Relaxed crystal structures

Ba2BiSbO6 (C2/m), relaxed in PBE:
{"group": "C2/m", "cell": {"a": 10.547, "b": 6.097, "c": 6.154, "beta": 125.23}, "sites": [["Ba", "4i", 0.2485, 0, 0.7434], ["Bi", "2a", 0, 0, 0], ["Sb", "2d", 0, 0.5, 0.5], ["O", "4i", 0.269, 0, 0.2041], ["O", "8j", 0.0354, 0.2655, 0.3057]]}

Bi2O3 (P21/c), relaxed in PBE:
{"group": "P2_1/c", "cell": {"a": 5.932, "b": 8.364, "c": 7.573, "beta": 112.68}, "sites": [["Bi", "4e", 0.5249, 0.1812, 0.3643], ["Bi", "4e", 0.0403, 0.0384, 0.7768], ["O", "4e", 0.7771, 0.3012, 0.7077], ["O", "4e", 0.2346, 0.0513, 0.1256], ["O", "4e", 0.2684, 0.0299, 0.5113]]}

Bi2O3 (Fd-3m), relaxed in PBE:
{"group": "Fd-3m", "origin": 1, "cell": {"a": 11.504}, "sites": [["Bi", "32e", 0.8814, 0.8814, 0.8814], ["O", "48f", 0.1979, 0, 0]]}

BiSbO3 (Imma), relaxed in PBE:
{"group": "Imma", "cell": {"a": 7.974, "b": 8.431, "c": 11.378}, "sites": [["Bi", "8h", 0, 0.0236, 0.2494], ["Sb", "8i", 0.2316, 0.25, 0.015], ["O", "4e", 0, 0.25, 0.3308], ["O", "4e", 0, 0.25, 0.943], ["O", "16j", 0.1977, 0.069, 0.1261]]}

Ba2Bi2O5 (P21/c), relaxed in PBE:
{"group": "P2_1/c", "cell": {"a": 7.576, "b": 7.494, "c": 6.391, "beta": 100.95}, "sites": [["Ba", "4e", 0.3659, 0.9268, 0.2195], ["Bi", "4e", 0.1312, 0.1164, 0.7366], ["O", "2a", 0, 0, 0], ["O", "4e", 0.2997, 0.2828, -0.0422], ["O", "4e", 0.3217, 0.911, 0.7838]]}

Ba3Bi2O6 (R-3), relaxed in PBE:
{"group": "R-3", "cell": {"a": 6.333, "c": 20.553}, "sites": [["Ba", "3a", 0, 0, 0], ["Ba", "6c", 0, 0, 0.1888], ["Bi", "6c", 0, 0, 0.3847], ["O", "18f", 0.2793, 0.3385, 0.0924]]}

Ba2Bi2O5 (P21/m), relaxed in PBE:
{"group": "P2_1/m", "cell": {"a": 8.195, "b": 6.506, "c": 7.81, "beta": 104.85}, "sites": [["Ba", "2e", 0.1526, 0.25, 0.1146], ["Ba", "2e", 0.6593, 0.25, 0.1393], ["Bi", "2e", 0.973, 0.75, 0.3757], ["Bi", "2e", 0.4634, 0.75, 0.361], ["O", "2e", 0.244, 0.75, 0.4649], ["O", "4f", 0.9281, 0.5163, 0.189], ["O", "4f", 0.411, 0.5162, 0.1755]]}

BiSbO3 (I41md), relaxed in PBE:
{"group": "I4_1md", "cell": {"a": 8.135, "c": 11.394}, "sites": [["Bi", "8b", 0, 0.2647, 0.372], ["Sb", "8b", 0, 0.2259, 0.8881], ["O", "4a", 0, 0, 0.2084], ["O", "4a", 0, 0, 0.8184], ["O", "16c", 0.187, 0.1937, 0]]}

BiSbO3 (F-43m), relaxed in PBE:
{"group": "F-43m", "cell": {"a": 11.526}, "sites": [["Bi", "16e", 0.8828, 0.8828, 0.8828], ["Sb", "16e", 0.3628, 0.3628, 0.3628], ["O", "24f", 0.1961, 0, 0], ["O", "24g", 0.0645, 0.25, 0.25]]}

BiSbO3 (R3m), relaxed in PBE:
{"group": "R3m", "cell": {"a": 8.139, "c": 19.799}, "sites": [["Sb", "3a", 0, 0, 0.887], ["Bi", "9b", 0.8432, 0.1568, 0.0403], ["O", "9b", 0.1325, 0.8675, 0.0678], ["O", "9b", 0.8763, 0.1237, 0.9355], ["Bi", "3a", 0, 0, 0.3699], ["Sb", "9b", 0.1508, 0.8492, 0.2134], ["O", "9b", 0.8773, 0.1227, 0.1902], ["O", "9b", 0.1311, 0.8689, 0.3141]]}
